Relaxed surfaces of La2Ni3IrGe4 (P4mm)

Miller indices refer to the conventional cell with roughly a = 4.3 Å, c = 9.7 Å. A slab's termination, or an adsorbate's site, needn't be the most stable one. Unless it was free, the lattice is the bulk crystal's, which may come from another functional.

A (100) slab (12 Ge, 3 Ir, 6 La and 9 Ni atoms), relaxed in r2SCAN with the first 10 atoms held:
30
Lattice="4.2587 0 0 0 9.7088 0 0 0 26.2869" pbc="T T F"
Ge 2.129 1.272 12.079
Ni 0 2.421 12.079
La 2.129 4.806 12.079
Ge 0 7.157 12.079
Ir 2.129 8.482 12.079
Ni 2.129 2.421 14.208
Ge 0 3.575 14.208
Ni 0 6.009 14.208
Ge 2.129 7.157 14.208
La 0 9.707 14.208
Ge 0 7.204 7.668
Ge 2.129 1.303 7.831
Ir 2.129 8.509 7.786
La 2.129 4.749 7.912
Ni 0 2.264 8.228
Ni 2.129 2.472 9.944
Ni 0 6.053 9.891
Ge 2.129 7.195 9.883
La 0 9.665 9.921
Ge 0 3.674 10.054
Ge 2.129 1.182 16.216
Ni 0 2.359 16.316
La 2.129 4.79 16.363
Ge 0 7.136 16.357
Ir 2.129 8.431 16.484
Ni 2.129 2.547 18.071
La 0 9.704 18.339
Ge 0 3.488 18.447
Ni 0 5.967 18.43
Ge 2.129 7.108 18.672

A (112) slab (20 Ge, 5 Ir, 10 La and 15 Ni atoms), relaxed in r2SCAN with the first 14 atoms held:
50
Lattice="6.0228 0 0 0 11.4252 0 0 0 27.2207" pbc="T T F"
Ni 3.011 3.519 11.662
Ge 3.011 9.331 11.724
Ge 0 11.288 12.938
Ir 0 5.62 12.965
Ge 1.506 3.701 13.547
Ge 4.517 3.701 13.547
La 3.011 0.909 13.587
La 3.011 6.661 13.611
Ni 1.506 9.514 13.609
Ni 4.517 9.514 13.609
Ni 0 1.931 14.221
Ge 0 7.744 14.283
Ir 3.011 4.033 15.524
Ge 3.011 9.701 15.497
Ge 0 2.986 8.026
Ir 0 8.781 8.153
Ge 1.464 6.838 8.353
Ge 4.559 6.838 8.353
La 3.011 4.034 8.453
La 3.011 9.813 8.553
Ni 1.337 1.252 8.766
Ni 4.686 1.252 8.766
Ni 0 5.072 9.061
Ge 0 10.886 9.285
Ir 3.011 7.25 10.328
Ge 3.011 1.482 10.374
Ge 1.515 5.302 10.949
Ge 4.508 5.302 10.949
La 0 8.237 11.049
La 0 2.491 11.118
Ni 1.575 11.094 11.079
Ni 4.448 11.094 11.079
La 0 5.069 16.062
La 0 10.778 16.132
Ge 1.466 2.143 16.174
Ge 4.557 2.143 16.174
Ni 1.488 7.98 16.181
Ni 4.535 7.98 16.181
Ni 3.011 0.369 16.646
Ge 3.011 6.173 16.837
Ge 0 8.336 18.089
Ir 0 2.295 18.248
Ni 1.263 6.4 18.389
Ni 4.76 6.4 18.389
Ge 1.758 0.592 18.735
Ge 4.264 0.592 18.735
La 3.011 3.624 18.677
La 3.011 9.037 18.661
Ni 0 10.534 18.882
Ge 0 4.562 19.126

A (101) slab (12 Ge, 3 Ir, 6 La and 9 Ni atoms), relaxed in r2SCAN with the first 12 atoms held:
30
Lattice="4.2587 0 0 0 10.6018 0 0 0 27.3588" pbc="T T F"
La 2.129 1.835 11.72
La 0 7.179 11.739
Ge 0 3.988 12.664
Ni 2.129 9.397 12.712
Ir 2.129 5.201 13.196
Ge 0 10.454 13.176
Ni 0 2.081 14.153
Ge 2.129 7.49 14.2
Ge 2.129 3.133 14.614
Ni 0 8.542 14.662
La 2.129 0.125 15.62
La 0 5.468 15.639
La 2.129 3.653 8.055
Ge 0 5.871 8.622
Ge 0 1.612 9.241
Ni 2.129 0.619 9.275
Ir 2.129 6.934 9.301
Ni 0 3.874 10.217
Ge 2.129 9.172 10.335
Ge 2.129 4.926 10.733
Ni 0 10.243 10.673
Ge 0 2.25 16.51
Ni 2.129 7.709 16.67
Ge 0 8.813 17.019
Ir 2.129 3.404 17.187
Ni 0 0.414 17.999
Ge 2.129 5.76 18.122
Ni 0 6.767 18.085
Ge 2.129 1.255 18.709
La 0 3.576 19.26

A (103) slab (16 Ge, 4 Ir, 8 La and 12 Ni atoms), relaxed in r2SCAN with the first 20 atoms held:
40
Lattice="4.2587 0 0 0 16.0466 0 0 0 24.7523" pbc="T T F"
Ge 0 15.291 10.397
Ni 2.129 7.339 10.491
Ni 0 12.901 10.771
Ge 2.129 4.948 10.864
La 0 2.482 11.138
La 2.129 10.478 11.101
Ge 0 8.037 11.41
Ir 2.129 0.046 11.451
Ge 2.129 13.595 11.685
Ni 0 5.643 11.779
Ge 0 11.9 12.973
Ni 2.129 3.948 13.067
Ni 0 9.51 13.347
Ge 2.129 1.558 13.441
La 2.129 7.087 13.678
La 0 15.138 13.715
Ge 0 4.647 13.986
Ir 2.129 12.701 14.028
Ge 2.129 10.205 14.262
Ni 0 2.253 14.356
Ge 0 2.722 7.843
Ni 2.129 10.574 8.325
Ni 0 0.428 8.379
Ge 2.129 8.295 8.389
La 0 5.805 8.6
La 2.129 13.888 8.625
Ir 2.129 3.602 8.77
Ge 0 11.437 8.812
Ge 2.129 1.015 9.003
Ni 0 9.042 9.123
Ge 0 8.489 15.606
Ni 2.129 0.582 15.723
Ni 0 6.111 15.936
Ge 2.129 14.224 16.034
La 2.129 3.731 16.198
La 0 11.672 16.201
Ge 0 1.334 16.478
Ir 2.129 9.229 16.52
Ni 0 15.097 16.508
Ge 2.129 6.75 16.858

A (201) slab (20 Ge, 5 Ir, 10 La and 15 Ni atoms), relaxed in r2SCAN with the first 18 atoms held:
50
Lattice="4.2587 0 0 0 19.8792 0 0 0 26.0397" pbc="T T F"
Ir 2.129 7.829 11.198
La 0 18.965 11.461
Ge 2.129 10.269 11.734
Ni 2.129 1.452 11.98
Ni 0 11.392 11.98
Ge 0 2.58 12.227
La 2.129 13.722 12.491
Ni 0 4.957 12.749
Ge 2.129 6.079 12.995
Ge 0 16.018 12.995
Ir 2.129 17.312 13.278
La 0 8.569 13.541
Ge 2.129 19.753 13.814
Ni 0 0.996 14.06
Ni 2.129 10.936 14.06
Ge 0 12.063 14.307
La 2.129 3.326 14.571
Ni 0 14.44 14.828
Ge 0 3.581 8.196
Ni 2.129 2.598 8.343
La 2.129 14.767 8.53
Ni 0 5.963 8.671
Ge 2.129 7.108 8.717
Ge 0 17.061 8.663
Ir 2.129 18.241 9.095
La 0 9.487 9.49
Ge 2.129 0.747 9.692
Ni 0 1.871 9.877
Ge 0 12.983 10.073
Ni 2.129 11.962 10.188
La 2.129 4.279 10.439
Ni 0 15.393 10.595
Ge 0 6.566 10.933
Ge 2.129 16.565 10.91
Ge 0 5.596 15.033
Ge 2.129 15.548 15.125
Ir 2.129 6.86 15.479
La 0 17.949 15.589
Ni 0 10.372 15.869
Ge 2.129 9.346 15.963
Ni 2.129 0.563 16.166
Ge 0 1.719 16.321
La 2.129 12.71 16.558
Ni 0 4.069 16.853
Ge 0 15.048 17.272
Ge 2.129 5.044 17.362
La 0 7.434 17.493
Ir 2.129 16.318 17.477
Ni 0 19.728 17.643
Ge 2.129 18.749 17.862

A (113) slab (20 Ge, 5 Ir, 10 La and 15 Ni atoms), relaxed in r2SCAN with the first 20 atoms held:
50
Lattice="6.0228 0 0 3.0114 13.2619 0 0 0 26.4598" pbc="T T F"
La 3.011 5.055 11.159
Ge 6.023 9.725 11.391
Ni 4.517 7.854 11.706
Ni 7.528 7.854 11.706
Ge 6.023 5.987 12.026
La 3.011 10.626 12.229
Ir 3.011 2.107 12.528
Ge 1.506 0.111 12.728
Ge 4.517 0.111 12.728
Ni 6.023 11.507 13.048
La 6.023 3.004 13.363
Ge 3.011 7.674 13.595
Ni 1.506 5.803 13.911
Ni 4.517 5.803 13.911
Ge 3.011 3.936 14.231
La 6.023 8.575 14.434
Ir 6.023 0.055 14.733
Ge 4.517 11.322 14.933
Ge 7.528 11.322 14.933
Ni 3.011 9.455 15.253
La 6.024 1.449 7.969
Ge 1.412 4.185 8.154
Ge 4.613 4.183 8.152
Ir 3.013 5.987 8.442
Ni 3.012 2.471 8.705
La 6.022 7.144 9.038
Ge 3.012 11.767 9.212
Ge 3.011 7.95 9.828
Ni 4.301 9.866 9.791
Ni 7.744 9.867 9.792
La 6.023 12.652 10.039
Ir 6.023 4.194 10.297
Ge 1.5 2.185 10.523
Ge 4.524 2.185 10.523
Ni 6.023 0.332 10.83
La 3.011 0.931 15.478
Ge 6.023 5.756 15.806
Ni 1.342 3.851 16.032
Ni 4.68 3.852 16.032
Ge 6.022 1.893 16.391
La 3.011 6.563 16.641
Ni 6.023 7.748 17.044
Ir 6.023 11.176 16.994
Ge 4.338 9.355 17.269
Ge 7.707 9.354 17.269
Ge 3.012 3.63 17.633
La 3.011 12.249 17.728
Ni 1.713 1.779 17.95
Ni 4.309 1.779 17.95
Ge 6.022 13.168 18.416

A (100) slab (24 Ge, 6 Ir, 12 La and 18 Ni atoms), relaxed in r2SCAN:
60
Lattice="4.2587 0 0 0 19.4177 0 0 0 28.4162" pbc="T T F"
Ge 0 3.441 7.881
Ni 0 5.891 7.936
Ge 2.129 7.102 7.859
La 0 0.098 8.146
Ni 2.129 2.5 8.29
Ge 0 7.286 9.841
Ir 2.129 8.611 9.815
Ge 0 16.767 9.761
Ir 2.129 18.116 9.758
Ge 2.129 11.085 9.923
Ni 0 2.346 10.025
La 2.129 4.773 9.961
La 2.129 14.432 10.051
Ge 2.129 1.174 10.192
Ni 0 12.035 10.382
Ge 2.129 7.25 11.945
Ni 0 6.112 11.973
La 0 9.729 12.046
Ni 0 15.769 12.013
Ge 2.129 16.873 12.038
Ge 0 3.64 12.095
Ni 2.129 12.195 12.106
La 0 19.306 12.131
Ni 2.129 2.433 12.173
Ge 0 13.381 12.263
Ni 0 2.411 14.134
La 2.129 4.864 14.129
Ge 2.129 1.232 14.213
Ge 0 7.135 14.187
Ir 2.129 8.429 14.169
Ge 2.129 10.941 14.203
Ge 0 16.844 14.229
Ir 2.129 18.138 14.247
Ni 0 12.12 14.282
La 2.129 14.573 14.287
Ge 0 3.672 16.154
Ni 2.129 12.142 16.244
Ni 2.129 2.486 16.31
La 0 9.597 16.285
Ge 0 13.349 16.322
La 0 0.02 16.37
Ni 0 6.06 16.403
Ge 2.129 7.164 16.378
Ni 0 15.82 16.443
Ge 2.129 16.958 16.471
Ni 0 2.327 18.034
Ge 2.129 10.883 18.224
La 2.129 4.723 18.365
Ni 0 12.054 18.392
Ge 2.129 1.376 18.493
La 2.129 14.482 18.455
Ge 0 16.995 18.576
Ir 2.129 18.32 18.601
Ge 0 7.058 18.655
Ir 2.129 8.407 18.658
Ni 2.129 12.209 20.126
La 0 9.807 20.271
Ge 0 13.15 20.535
Ni 0 15.6 20.48
Ge 2.129 16.811 20.557
